Relaxed structures from a DFT study of Ge on C's site at the quadruple Shockley stacking fault (4,4) on (0001) in SiC (P63mc); 4H polytype

They can include metastable forms, forms that only their symmetry keeps from distorting, and reference structures, such as a clean host or a free molecule. Many lattices were held, and may come from another functional. Learned potentials proposed many of the starting structures, and made any amorphous part.

A periodic cell with the fault and a point defect at one site (143 C, 1 Ge and 144 Si atoms), relaxed in r2SCAN:
288
Lattice="9.2277 -5.3276 0 0 10.6552 0 0 0 30.1986" pbc="T T T"
Si 4.613 -2.664 -0.001
Si 7.689 -2.664 0
Si 0 0 0
Si 3.076 0 0
Si 6.151 0 -0.002
Si 1.538 2.663 0
Si 4.614 2.664 -0.001
Si 7.689 2.663 0
Si 0 5.327 -0.001
Si 3.075 5.327 -0.002
Si 6.151 5.327 0
Si 1.537 7.991 0
C 4.613 -2.664 1.889
C 7.689 -2.664 1.89
C 3.076 0 1.89
C 6.151 -0.001 1.886
C 1.538 2.663 1.89
C 4.614 2.663 1.889
C 7.689 2.663 1.89
C -0.001 5.326 1.889
C 3.075 5.327 1.886
C 6.151 5.327 1.89
C 1.537 7.99 1.89
C -0.001 10.654 1.89
Si 6.15 -3.552 2.512
Si 1.538 -0.889 2.512
Si 4.615 -0.888 2.511
Si 7.688 -0.888 2.511
Si -0.001 1.776 2.512
Si 3.076 1.776 2.512
Si 6.151 1.773 2.511
Si 1.539 4.44 2.511
Si 4.612 4.44 2.511
Si 7.689 4.439 2.512
Si -0.001 7.101 2.512
Si 3.075 7.101 2.511
C 4.617 -0.888 4.394
C 7.686 -0.886 4.394
C -0.001 1.778 4.395
C 3.077 1.776 4.396
C 6.15 1.771 4.394
C 1.54 4.442 4.394
C 4.609 4.44 4.394
C 7.687 4.437 4.396
C -0.001 7.101 4.396
C 3.076 7.099 4.394
C 6.15 7.104 4.396
C 1.54 9.765 4.395
Si 6.153 -1.777 5.029
Si 1.539 0.888 5.022
Si 4.613 0.886 5.029
Si 7.688 0.888 5.029
Si 6.143 3.546 5.017
Si -0.001 3.561 5.017
Si 3.074 3.551 5.029
Si 1.538 6.216 5.029
Si 4.614 6.213 5.029
Si 7.687 6.216 5.022
Si -0.001 8.876 5.022
Si 3.084 8.874 5.017
C 6.155 -1.777 6.923
C 1.539 0.888 6.911
C 4.611 0.884 6.923
C 7.687 0.891 6.923
C 6.132 3.54 6.898
C -0.001 3.573 6.898
C 3.071 3.551 6.923
C 1.539 6.218 6.923
C 4.615 6.211 6.923
C 7.687 6.216 6.911
C -0.001 8.877 6.911
C 3.094 8.868 6.898
Si 4.617 -0.892 7.547
Si 7.69 -0.884 7.547
Si -0.001 1.804 7.504
Si 3.074 1.774 7.548
Si 6.146 1.773 7.547
Si 1.536 4.444 7.547
Si 4.609 4.435 7.547
Si 7.664 4.424 7.505
Si -0.001 7.105 7.548
Si 3.08 7.101 7.547
Si 6.153 7.102 7.548
Si 1.562 9.752 7.504
C 4.616 -0.891 9.437
C 7.69 -0.884 9.437
C -0.001 1.822 9.37
C 3.075 1.775 9.44
C 6.147 1.773 9.437
C 1.537 4.443 9.437
C 4.61 4.436 9.437
C 7.649 4.416 9.37
C -0.001 7.102 9.44
C 3.079 7.101 9.437
C 6.151 7.103 9.44
C 1.577 9.743 9.37
Si 9.227 5.327 9.791
Si 7.684 -2.66 10.065
Si 3.082 0.001 10.065
Si 6.151 -0.001 10.068
Si 1.542 2.668 10.065
Si 4.614 2.664 10.072
Si 7.687 2.656 10.065
Si -0.001 5.325 10.072
Si 3.075 5.327 10.068
Si 6.144 5.329 10.065
Si 1.539 7.984 10.065
Si 4.612 7.991 10.072
C 4.606 -2.66 11.963
C 7.649 -2.6 11.964
C 3.152 0.002 11.964
C 6.151 -0.001 11.96
C 7.653 2.596 11.964
C 1.578 2.728 11.964
C 4.62 2.667 11.963
C -0.001 5.319 11.963
C 3.075 5.327 11.959
C 6.075 5.33 11.964
C 1.573 7.923 11.964
Ge 0 10.654 11.956
Si 6.123 -1.746 12.593
Si 7.677 0.847 12.593
Si 4.654 0.896 12.593
Si -0.001 3.551 12.596
Si 3.104 3.582 12.593
Si 6.151 3.551 12.596
Si 1.55 6.175 12.593
Si 4.572 6.224 12.593
Si 3.075 8.879 12.596
Si 1.759 1.015 12.686
Si 7.468 6.343 12.686
Si -0.001 8.622 12.687
C 3.073 -1.775 14.485
C 6.14 -1.772 14.489
C 4.623 0.895 14.489
C 7.691 0.876 14.489
C 0 3.548 14.485
C 3.087 3.556 14.489
C 6.154 3.553 14.485
C 1.536 6.203 14.489
C 4.604 6.222 14.489
C 7.648 -4.416 14.55
C 1.579 0.912 14.551
C 0 8.831 14.551
Si 1.542 -0.891 15.125
Si 4.61 -0.88 15.121
Si 7.684 -0.896 15.121
Si 0 1.78 15.125
Si 6.16 1.774 15.121
Si 1.543 4.432 15.121
Si 4.617 4.447 15.121
Si 7.685 4.437 15.125
Si 3.067 7.102 15.121
Si 6.123 -3.536 15.159
Si 3.104 1.792 15.16
Si 0 7.07 15.16
C 6.136 -3.543 17.039
C 1.538 -0.888 17.017
C 4.61 -0.883 17.015
C 7.687 -0.894 17.015
C 0 1.775 17.017
C 3.091 1.785 17.039
C 6.158 1.776 17.015
C 1.541 4.434 17.015
C 4.617 4.444 17.015
C 7.69 4.44 17.017
C 0 7.085 17.039
C 3.07 7.103 17.015
Si 7.686 -4.438 17.64
Si 3.074 -1.775 17.64
Si 6.146 -1.771 17.648
Si 1.541 0.89 17.64
Si 4.621 0.89 17.648
Si 7.688 0.88 17.648
Si 0 3.549 17.64
Si 3.082 3.557 17.648
Si 6.153 3.553 17.64
Si 1.54 6.207 17.648
Si 4.606 6.218 17.648
Si 0 8.875 17.64
C 7.689 -4.439 19.525
C 3.076 -1.776 19.525
C 6.15 -1.773 19.531
C 1.539 0.889 19.525
C 4.618 0.887 19.531
C 7.688 0.885 19.531
C 0 3.552 19.525
C 3.077 3.555 19.531
C 6.152 3.552 19.525
C 1.54 6.213 19.531
C 4.61 6.215 19.531
C 0 8.878 19.525
Si 0 0 20.149
Si 4.613 -2.663 20.153
Si 7.689 -2.663 20.151
Si 3.077 0 20.151
Si 6.152 0 20.159
Si 1.539 2.664 20.151
Si 4.615 2.664 20.153
Si 7.69 2.663 20.151
Si 0 5.326 20.153
Si 3.076 5.328 20.159
Si 6.151 5.328 20.151
Si 1.538 7.991 20.151
C 4.613 -2.663 22.037
C 7.69 -2.664 22.035
C 0 0 22.034
C 3.076 0 22.035
C 6.152 0 22.041
C 1.538 2.664 22.036
C 4.615 2.664 22.037
C 7.69 2.664 22.036
C 0 5.327 22.037
C 3.076 5.328 22.041
C 6.152 5.328 22.036
C 1.538 7.992 22.035
Si 6.152 -3.551 22.66
Si 1.538 -0.888 22.659
Si 4.613 -0.888 22.662
Si 7.69 -0.888 22.662
Si 0 1.776 22.659
Si 3.076 1.776 22.66
Si 6.152 1.776 22.661
Si 1.538 4.439 22.662
Si 4.615 4.44 22.661
Si 7.69 4.44 22.659
Si 0 7.104 22.66
Si 3.076 7.104 22.662
C 6.152 -3.551 24.544
C 1.538 -0.887 24.543
C 4.613 -0.888 24.545
C 7.69 -0.888 24.545
C 0 1.776 24.543
C 3.076 1.776 24.544
C 6.152 1.777 24.545
C 1.538 4.439 24.545
C 4.615 4.44 24.545
C 7.69 4.44 24.543
C 0 7.104 24.544
C 3.076 7.104 24.545
Si 7.69 -4.439 25.173
Si 3.075 -1.775 25.174
Si 6.152 -1.776 25.173
Si 1.538 0.888 25.173
Si 4.614 0.888 25.173
Si 7.69 0.888 25.173
Si 0 3.551 25.174
Si 3.076 3.552 25.173
Si 6.152 3.552 25.174
Si 1.538 6.216 25.173
Si 4.614 6.216 25.173
Si 0 8.88 25.173
C 7.69 -4.44 27.063
C 3.075 -1.776 27.063
C 6.151 -1.776 27.063
C 1.538 0.888 27.063
C 4.614 0.888 27.063
C 7.69 0.888 27.063
C 0 3.551 27.063
C 3.076 3.552 27.063
C 6.152 3.552 27.063
C 1.538 6.215 27.063
C 4.614 6.216 27.063
C 0 8.879 27.063
Si 6.152 -3.552 27.685
Si 1.537 -0.888 27.685
Si 4.613 -0.888 27.685
Si 7.69 -0.888 27.685
Si 0 1.775 27.685
Si 3.076 1.776 27.685
Si 6.152 1.776 27.685
Si 1.538 4.439 27.685
Si 4.614 4.44 27.685
Si 7.69 4.44 27.685
Si 0 7.103 27.685
Si 3.075 7.104 27.685
C 6.151 -3.552 29.569
C 1.537 -0.888 29.569
C 4.613 -0.888 29.568
C 7.689 -0.889 29.568
C 0 1.775 29.569
C 3.076 1.775 29.569
C 6.151 1.776 29.568
C 1.537 4.439 29.568
C 4.614 4.439 29.568
C 7.689 4.439 29.569
C 0 7.103 29.569
C 3.075 7.103 29.568

A periodic cell with the fault and a point defect at one site (143 C, 1 Ge and 144 Si atoms), relaxed in r2SCAN:
288
Lattice="9.2277 -5.3276 0 0 10.6552 0 0 0 30.1986" pbc="T T T"
Si 7.648 -2.657 0.01
Si 0.002 0.001 0.021
Si 6.15 0.001 0.021
Si 9.202 0.033 0.01
Si 7.732 2.67 0.01
Si 3.076 5.326 0.021
Si 6.178 5.361 0.01
Si 1.522 7.952 0.01
Si 4.63 7.952 0.01
Si 3.076 -0.253 0.101
Si 1.319 2.791 0.101
Si 4.833 2.791 0.101
C 7.68 -2.66 1.911
C 0.007 0.004 1.918
C 6.145 0.004 1.918
C 9.22 0.008 1.911
C 7.701 2.668 1.911
C 3.076 5.32 1.918
C 6.161 5.335 1.911
C 1.536 7.981 1.911
C 4.616 7.981 1.911
C 3.076 -0.049 1.969
C 1.496 2.688 1.969
C 4.656 2.688 1.969
Si 6.152 -3.551 2.544
Si 7.686 -0.885 2.539
Si 3.076 1.776 2.514
Si 7.695 4.443 2.539
Si 0 7.104 2.544
Si 3.076 7.099 2.539
Si 9.208 -3.55 2.563
Si 4.623 -0.905 2.563
Si 6.172 1.778 2.563
Si 1.527 4.457 2.563
Si 4.625 4.456 2.563
Si 1.53 9.75 2.563
C 6.153 -3.551 4.43
C 9.219 -3.555 4.441
C 4.622 -0.894 4.441
C 7.692 -0.888 4.427
C 3.076 1.776 4.413
C 6.162 1.772 4.441
C 1.537 4.45 4.441
C 4.616 4.45 4.441
C 7.689 4.439 4.427
C 0.001 7.104 4.43
C 3.077 7.105 4.427
C 1.531 9.762 4.441
Si 3.077 -1.777 5.062
Si 6.158 -1.778 5.066
Si 1.538 0.888 5.056
Si 4.615 0.888 5.056
Si 7.695 0.885 5.066
Si 9.223 3.55 5.066
Si 0 3.552 5.062
Si 3.077 3.552 5.056
Si 6.153 3.552 5.062
Si 1.539 6.221 5.066
Si 4.614 6.222 5.066
Si 7.686 6.212 5.066
C 1.539 0.889 6.948
C 4.614 0.889 6.948
C 3.077 3.551 6.948
C 3.077 -1.776 6.952
C 6.156 -1.777 6.954
C 7.693 0.886 6.954
C 0.001 3.552 6.952
C 6.153 3.552 6.952
C 9.225 3.551 6.954
C 1.539 6.219 6.954
C 4.614 6.219 6.954
C 7.688 6.214 6.954
Si 6.152 -3.552 7.578
Si 1.538 -0.887 7.572
Si 4.615 -0.887 7.572
Si 7.692 -0.889 7.577
Si 0 1.775 7.572
Si 3.077 1.776 7.572
Si 6.153 1.775 7.572
Si 1.539 4.44 7.573
Si 4.614 4.44 7.572
Si 7.689 4.439 7.577
Si 0.001 7.104 7.578
Si 3.077 7.106 7.577
C 6.152 -3.552 9.461
C 1.538 -0.888 9.457
C 4.615 -0.888 9.457
C 7.691 -0.888 9.46
C 0.001 1.775 9.457
C 3.077 1.776 9.457
C 6.152 1.775 9.457
C 1.539 4.44 9.457
C 4.614 4.44 9.457
C 7.69 4.439 9.46
C 0.001 7.104 9.461
C 3.077 7.104 9.46
Si 4.615 -2.663 10.084
Si 7.691 -2.664 10.083
Si 0.001 0 10.083
Si 3.077 0 10.082
Si 6.153 0 10.083
Si 1.539 2.664 10.082
Si 4.615 2.664 10.082
Si 7.69 2.663 10.084
Si 0.001 5.327 10.084
Si 3.077 5.328 10.083
Si 6.152 5.327 10.084
Si 1.539 7.992 10.084
C 4.615 -2.664 11.968
C 7.691 -2.664 11.968
C 0.001 0 11.967
C 3.077 0 11.966
C 6.153 0 11.967
C 1.539 2.663 11.966
C 4.615 2.663 11.966
C 7.69 2.663 11.968
C 0.001 5.327 11.968
C 3.077 5.327 11.967
C 6.152 5.327 11.968
C 1.539 7.992 11.968
Si 7.69 -4.44 12.591
Si 3.077 -1.776 12.591
Si 6.153 -1.776 12.591
Si 1.539 0.888 12.591
Si 4.615 0.888 12.59
Si 7.691 0.887 12.591
Si 0.001 3.551 12.591
Si 3.077 3.551 12.59
Si 6.152 3.551 12.591
Si 1.539 6.215 12.591
Si 4.614 6.215 12.591
Si 0.001 8.879 12.591
C 7.69 -4.44 14.475
C 3.077 -1.776 14.475
C 6.153 -1.776 14.475
C 1.539 0.888 14.474
C 4.615 0.888 14.474
C 7.691 0.888 14.475
C 0.001 3.551 14.475
C 3.077 3.551 14.474
C 6.152 3.551 14.475
C 1.539 6.215 14.475
C 4.615 6.215 14.475
C 0.001 8.879 14.475
Si 6.153 -3.552 15.104
Si 1.539 -0.888 15.104
Si 4.615 -0.888 15.104
Si 7.69 -0.888 15.104
Si 0.001 1.775 15.104
Si 3.077 1.776 15.104
Si 6.152 1.775 15.104
Si 1.539 4.439 15.104
Si 4.614 4.439 15.104
Si 7.69 4.439 15.104
Si 0.001 7.103 15.104
Si 3.077 7.103 15.104
C 6.152 -3.552 16.993
C 1.539 -0.888 16.993
C 4.614 -0.888 16.993
C 7.69 -0.888 16.994
C 0.001 1.776 16.993
C 3.076 1.776 16.993
C 6.152 1.776 16.993
C 1.538 4.439 16.993
C 4.614 4.439 16.993
C 7.69 4.44 16.993
C 0 7.103 16.993
C 3.076 7.103 16.994
Si 7.691 -4.439 17.616
Si 3.076 -1.776 17.616
Si 6.152 -1.776 17.616
Si 1.538 0.888 17.616
Si 4.614 0.888 17.616
Si 7.69 0.888 17.616
Si 0 3.552 17.616
Si 3.076 3.552 17.616
Si 6.152 3.552 17.616
Si 1.538 6.215 17.616
Si 4.614 6.215 17.616
Si 0.001 8.879 17.616
C 7.69 -4.439 19.499
C 3.076 -1.776 19.501
C 6.151 -1.775 19.5
C 1.538 0.888 19.5
C 4.614 0.888 19.5
C 7.689 0.889 19.499
C 0 3.552 19.5
C 3.076 3.552 19.5
C 6.153 3.552 19.5
C 1.538 6.215 19.5
C 4.614 6.215 19.5
C 0.001 8.88 19.499
Si 7.688 -2.662 20.124
Si 0 0 20.125
Si 3.076 0 20.125
Si 6.152 0 20.125
Si 9.226 0.001 20.124
Si 1.538 2.664 20.124
Si 4.614 2.664 20.125
Si 7.691 2.665 20.124
Si 3.076 5.328 20.125
Si 6.154 5.329 20.124
Si 1.538 7.99 20.124
Si 4.614 7.99 20.124
C 7.686 -2.661 22.008
C 0 0.001 22.011
C 3.076 -0.001 22.009
C 6.151 0 22.011
C 9.224 0.002 22.008
C 1.537 2.665 22.009
C 4.615 2.665 22.009
C 7.693 2.667 22.008
C 3.076 5.328 22.011
C 6.155 5.33 22.008
C 1.538 7.988 22.008
C 4.613 7.988 22.008
Si 6.152 -3.551 22.638
Si 9.222 -3.548 22.629
Si 4.614 -0.894 22.629
Si 7.688 -0.887 22.638
Si 3.076 1.776 22.632
Si 6.157 1.78 22.629
Si 1.532 4.443 22.629
Si 4.619 4.443 22.629
Si 7.691 4.441 22.638
Si 0 7.104 22.638
Si 3.076 7.103 22.638
Si 1.538 9.761 22.629
C 6.151 -3.551 24.526
C 9.216 -3.546 24.508
C 4.615 -0.9 24.509
C 7.688 -0.887 24.526
C 3.076 1.776 24.521
C 6.163 1.782 24.508
C 1.527 4.448 24.508
C 4.624 4.448 24.508
C 7.69 4.441 24.526
C 0 7.104 24.526
C 3.076 7.103 24.526
C 1.536 9.755 24.508
Si 1.511 0.873 25.114
Si 4.64 0.873 25.114
Si 3.076 3.583 25.114
Si 3.076 -1.776 25.155
Si 6.153 -1.778 25.158
Si 9.227 -1.775 25.155
Si 7.692 0.888 25.158
Si 6.152 3.553 25.155
Si 9.226 3.55 25.158
Si 1.537 6.219 25.158
Si 4.615 6.219 25.158
Si 7.687 6.216 25.158
C 1.497 0.865 26.985
C 4.654 0.865 26.985
C 3.076 3.599 26.985
C 3.076 -1.777 27.054
C 6.154 -1.778 27.053
C 9.226 -1.775 27.054
C 7.693 0.888 27.052
C 9.225 3.55 27.053
C 6.153 3.553 27.054
C 1.537 6.219 27.053
C 4.615 6.219 27.053
C 7.686 6.216 27.053
Si 3.076 1.776 27.388
Si 6.152 -3.551 27.681
Si 9.221 -3.549 27.679
Si 4.615 -0.894 27.679
Si 7.687 -0.886 27.685
Si 6.158 1.778 27.679
Si 1.533 4.445 27.679
Si 4.619 4.445 27.679
Si 7.692 4.442 27.685
Si 0 7.104 27.681
Si 3.076 7.101 27.685
Si 1.536 9.761 27.679
C 6.152 -3.551 29.568
C 9.152 -3.549 29.576
C 4.65 -0.955 29.576
C 7.682 -0.883 29.578
Ge 3.076 1.776 29.551
C 6.228 1.778 29.576
C 7.697 4.444 29.578
C 1.498 4.505 29.576
C 4.654 4.505 29.576
C 0 7.104 29.568
C 3.076 7.095 29.578
C 1.502 9.701 29.576

A periodic cell with the fault and a point defect at one site (143 C, 1 Ge and 144 Si atoms), relaxed in r2SCAN:
288
Lattice="9.2277 -5.3276 0 0 10.6552 0 0 0 30.1986" pbc="T T T"
Si 4.621 -2.667 0.004
Si 6.152 0.001 0
Si 4.609 2.661 0.004
Si 0.001 5.335 0.004
Si 3.077 5.328 0
C 4.626 -2.669 1.901
C 7.661 -2.593 1.9
Ge 0.001 0.001 1.899
C 3.152 -0.009 1.901
C 6.153 0.001 1.896
C 7.645 2.604 1.901
C 1.568 2.735 1.901
C 4.604 2.658 1.901
C 0.001 5.341 1.901
C 3.077 5.328 1.897
C 6.077 5.319 1.901
C 1.585 7.931 1.901
Si 6.159 -3.554 2.529
Si 4.657 -0.899 2.53
Si 7.68 -0.845 2.53
Si 6.121 1.746 2.53
Si 3.071 1.773 2.529
Si 4.573 4.428 2.53
Si 1.549 4.483 2.53
Si 0.001 7.111 2.529
Si 3.108 7.074 2.53
Si 1.761 -1.015 2.628
Si 0.001 2.032 2.628
Si 7.469 4.312 2.628
C 6.157 -3.553 4.419
C 4.625 -0.895 4.425
C 7.693 -0.874 4.425
C 3.073 1.774 4.419
C 6.141 1.772 4.425
C 4.605 4.433 4.425
C 1.537 4.453 4.425
C 0.001 7.109 4.419
C 3.089 7.1 4.425
C 1.581 -0.911 4.49
C 0.001 1.825 4.49
C 7.649 4.416 4.49
Si 7.687 -4.436 5.064
Si 3.106 -1.792 5.097
Si 6.162 -1.775 5.057
Si 1.543 0.891 5.064
Si 4.61 0.88 5.057
Si 7.686 0.897 5.057
Si 6.123 3.536 5.097
Si 0.001 3.587 5.097
Si 3.067 3.553 5.058
Si 1.544 6.225 5.057
Si 4.619 6.208 5.058
Si 0.001 8.875 5.064
C 7.691 -4.439 6.955
C 3.093 -1.784 6.976
C 6.159 -1.776 6.951
C 1.539 0.889 6.955
C 4.611 0.884 6.951
C 7.688 0.894 6.951
C 6.137 3.543 6.976
C 0.001 3.571 6.976
C 3.071 3.552 6.951
C 1.542 6.222 6.951
C 4.619 6.211 6.951
C 0.001 8.88 6.955
Si 6.155 -3.552 7.577
Si 1.543 -0.889 7.577
Si 4.623 -0.889 7.585
Si 7.689 -0.879 7.585
Si 0.001 1.781 7.577
Si 3.075 1.776 7.577
Si 6.147 1.771 7.585
Si 1.541 4.449 7.585
Si 4.607 4.438 7.585
Si 7.687 4.438 7.577
Si 0.001 7.106 7.577
Si 3.083 7.099 7.585
C 6.153 -3.551 9.461
C 1.54 -0.888 9.462
C 4.618 -0.887 9.467
C 7.688 -0.884 9.467
C 0.001 1.778 9.462
C 3.077 1.777 9.462
C 6.151 1.773 9.467
C 1.541 4.443 9.467
C 4.611 4.441 9.467
C 7.69 4.44 9.462
C 0.001 7.104 9.461
C 3.078 7.101 9.467
Si 4.616 -2.664 10.09
Si 7.69 -2.662 10.087
Si 0.001 0.001 10.086
Si 3.077 0.001 10.088
Si 6.153 0.001 10.095
Si 1.539 2.665 10.087
Si 4.614 2.664 10.09
Si 7.69 2.664 10.087
Si 0.001 5.33 10.09
Si 3.077 5.328 10.096
Si 6.152 5.328 10.087
Si 1.539 7.992 10.087
C 4.615 -2.664 11.974
C 7.69 -2.663 11.972
C 0.001 0.001 11.971
C 3.076 0.001 11.972
C 6.152 0.001 11.977
C 1.539 2.664 11.972
C 4.614 2.664 11.974
C 7.69 2.664 11.972
C 0.001 5.329 11.974
C 3.076 5.328 11.978
C 6.152 5.328 11.972
C 1.538 7.992 11.972
Si 7.69 -4.439 12.596
Si 3.077 -1.775 12.596
Si 6.153 -1.776 12.599
Si 1.538 0.888 12.596
Si 4.614 0.888 12.599
Si 7.69 0.889 12.598
Si 0 3.552 12.596
Si 3.076 3.552 12.599
Si 6.152 3.552 12.596
Si 1.538 6.217 12.599
Si 4.615 6.216 12.598
Si 0.001 8.88 12.596
C 7.69 -4.44 14.48
C 3.076 -1.776 14.48
C 6.152 -1.776 14.482
C 1.538 0.888 14.48
C 4.614 0.888 14.482
C 7.69 0.889 14.482
C 0 3.552 14.48
C 3.076 3.552 14.482
C 6.152 3.552 14.48
C 1.538 6.216 14.482
C 4.615 6.216 14.482
C 0 8.88 14.48
Si 6.153 -3.552 15.11
Si 1.538 -0.888 15.109
Si 4.614 -0.888 15.11
Si 7.69 -0.888 15.11
Si 0 1.776 15.109
Si 3.076 1.776 15.11
Si 6.152 1.776 15.11
Si 1.538 4.44 15.11
Si 4.614 4.44 15.11
Si 7.69 4.44 15.109
Si 0 7.104 15.11
Si 3.076 7.104 15.11
C 6.152 -3.552 16.999
C 1.538 -0.888 16.999
C 4.614 -0.888 16.999
C 7.69 -0.888 16.999
C 0 1.776 16.999
C 3.075 1.775 16.999
C 6.151 1.776 16.999
C 1.538 4.44 16.999
C 4.614 4.439 16.999
C 7.69 4.44 16.999
C 0 7.104 16.999
C 3.076 7.103 16.999
Si 7.69 -4.44 17.622
Si 3.076 -1.776 17.622
Si 6.152 -1.776 17.622
Si 1.538 0.888 17.622
Si 4.613 0.888 17.622
Si 7.69 0.888 17.622
Si 0 3.552 17.622
Si 3.076 3.551 17.622
Si 6.152 3.552 17.622
Si 1.538 6.216 17.622
Si 4.614 6.215 17.622
Si 0 8.88 17.622
C 7.689 -4.44 19.506
C 3.075 -1.776 19.506
C 6.151 -1.776 19.505
C 1.538 0.888 19.506
C 4.613 0.888 19.505
C 7.69 0.888 19.505
C 0 3.551 19.506
C 3.076 3.551 19.505
C 6.152 3.552 19.506
C 1.537 6.215 19.505
C 4.614 6.215 19.505
C 0 8.879 19.506
Si 4.613 -2.664 20.13
Si 7.689 -2.664 20.131
Si 0 0 20.131
Si 3.076 0 20.131
Si 6.152 0 20.129
Si 1.538 2.664 20.131
Si 4.614 2.664 20.13
Si 7.69 2.663 20.131
Si 0 5.327 20.13
Si 3.076 5.327 20.129
Si 6.151 5.328 20.131
Si 1.538 7.991 20.131
C 4.613 -2.664 22.015
C 7.689 -2.664 22.016
C 0 0 22.016
C 3.076 0 22.016
C 6.151 0 22.012
C 1.538 2.664 22.016
C 4.614 2.664 22.015
C 7.69 2.663 22.016
C 0 5.326 22.015
C 3.076 5.327 22.012
C 6.151 5.328 22.016
C 1.537 7.99 22.016
Si 6.15 -3.551 22.64
Si 1.538 -0.889 22.639
Si 4.615 -0.888 22.638
Si 7.688 -0.887 22.638
Si 0 1.776 22.639
Si 3.077 1.776 22.64
Si 6.151 1.773 22.638
Si 1.539 4.44 22.638
Si 4.612 4.44 22.638
Si 7.689 4.439 22.639
Si 0 7.101 22.64
Si 3.076 7.101 22.638
C 6.15 -3.551 24.524
C 1.54 -0.89 24.522
C 4.618 -0.887 24.522
C 7.687 -0.885 24.522
C 0 1.779 24.522
C 3.078 1.777 24.524
C 6.15 1.772 24.522
C 1.541 4.443 24.522
C 4.61 4.44 24.522
C 7.687 4.438 24.522
C 0 7.101 24.524
C 3.077 7.099 24.522
Si 7.687 -4.438 25.148
Si 3.084 -1.781 25.144
Si 1.54 0.889 25.148
Si 6.143 3.547 25.144
Si 0 3.562 25.144
Si 0 8.876 25.148
Si 6.154 -1.776 25.157
Si 4.613 0.886 25.157
Si 7.689 0.889 25.157
Si 3.074 3.551 25.157
Si 1.539 6.217 25.157
Si 4.615 6.214 25.157
C 7.688 -4.439 27.036
C 3.095 -1.787 27.025
C 1.54 0.889 27.036
C 6.133 3.541 27.025
C 0 3.574 27.025
C 0 8.878 27.036
C 6.157 -1.777 27.051
C 4.611 0.884 27.052
C 7.689 0.893 27.052
C 3.071 3.551 27.051
C 1.54 6.221 27.052
C 4.618 6.212 27.052
Si 1.562 -0.902 27.628
Si 0 1.804 27.629
Si 7.666 4.426 27.628
Si 6.156 -3.554 27.678
Si 4.619 -0.892 27.674
Si 7.692 -0.882 27.674
Si 3.072 1.774 27.678
Si 6.146 1.775 27.674
Si 1.536 4.446 27.674
Si 4.61 4.435 27.674
Si 0 7.108 27.678
Si 3.082 7.102 27.674
C 1.577 -0.909 29.491
C 0.001 1.821 29.491
C 7.652 4.418 29.492
C 6.159 -3.555 29.573
C 4.62 -0.893 29.562
C 7.693 -0.88 29.562
C 3.07 1.772 29.573
C 6.145 1.775 29.562
C 1.536 4.448 29.562
C 4.609 4.434 29.562
C 0.001 7.112 29.573
C 3.085 7.102 29.562
Si 0.001 0.001 29.921
Si 7.696 -2.654 30.195
Si 3.082 -0.009 30.195
Si 1.533 2.674 30.195
Si 7.679 2.664 30.195
Si 6.147 5.318 30.195
Si 1.55 7.992 30.195
